Relaxed structures from a DFT study of the reaction I* + H* → HI(g) (recombinative desorption) at two top atoms that surface each other across a trough (Si-I and Si-H) on otherwise H-covered Si(110)

They can include metastable forms and reference structures, such as a clean host or a free molecule. Learned potentials proposed many of the starting structures, and made any amorphous part.

A slab (H23ISi60), relaxed in r2SCAN+rVV10 with the first 24 atoms held:
84
Lattice="11.5311 0 0 0 10.8716 0 0 0 25" pbc="T T F"
H 0 0.499 6
H 3.844 0.499 6
H 7.687 0.499 6
H 1.922 3.578 6
H 5.766 3.578 6
H 9.609 3.578 6
H 0 5.934 6
H 3.844 5.934 6
H 7.687 5.934 6
H 1.922 9.014 6
H 5.766 9.014 6
H 9.609 9.014 6
Si 0 1.359 7.217
Si 3.844 1.359 7.217
Si 7.687 1.359 7.217
Si 1.922 2.718 7.217
Si 5.766 2.718 7.217
Si 9.609 2.718 7.217
Si 0 6.795 7.217
Si 3.844 6.795 7.217
Si 7.687 6.795 7.217
Si 1.922 8.154 7.217
Si 5.766 8.154 7.217
Si 9.609 8.154 7.217
Si 0 0 9.129
Si 3.846 0.001 9.129
Si 7.685 0.001 9.129
Si 1.924 4.079 9.128
Si 5.765 4.077 9.137
Si 9.607 4.079 9.128
Si 0 5.431 9.126
Si 3.844 5.435 9.131
Si 7.686 5.435 9.131
Si 1.923 9.514 9.128
Si 5.765 9.512 9.132
Si 9.608 9.514 9.129
Si -0.001 1.373 11.039
Si 3.845 1.364 11.045
Si 7.685 1.364 11.045
Si 1.924 2.725 11.048
Si 9.606 2.725 11.048
Si 0 6.785 11.044
Si 1.918 8.145 11.04
Si 5.765 8.147 11.048
Si 9.612 8.145 11.04
Si 5.765 2.725 11.069
Si 3.844 6.789 11.054
Si 7.686 6.788 11.054
Si 1.907 9.518 12.943
Si 9.622 9.517 12.944
Si 3.838 10.854 12.943
Si 7.692 10.854 12.943
Si -0.001 0.016 12.952
Si 1.922 4.077 12.975
Si 5.765 4.092 13.005
Si 9.608 4.077 12.975
Si -0.001 5.437 12.973
Si 3.836 5.445 12.99
Si 7.693 5.445 12.99
Si 5.765 9.502 12.967
Si 3.823 1.328 14.861
Si 7.706 1.329 14.861
Si -0.001 1.365 14.876
Si 5.765 2.628 14.856
Si 1.924 2.704 14.883
Si 9.605 2.705 14.882
Si -0.001 6.82 14.873
Si 3.822 6.836 14.887
Si 7.707 6.835 14.887
Si 1.908 8.177 14.862
Si 5.765 8.151 14.892
Si 9.621 8.177 14.862
H 3.846 0.463 16.078
H 7.684 0.463 16.078
H 11.53 0.481 16.081
H 1.938 3.569 16.101
H 9.591 3.569 16.101
H 0 5.955 16.093
H 3.762 5.985 16.109
H 7.767 5.984 16.108
H 5.765 9.042 16.092
H 1.898 9.059 16.069
H 9.631 9.059 16.069
I 5.764 3.752 17.079
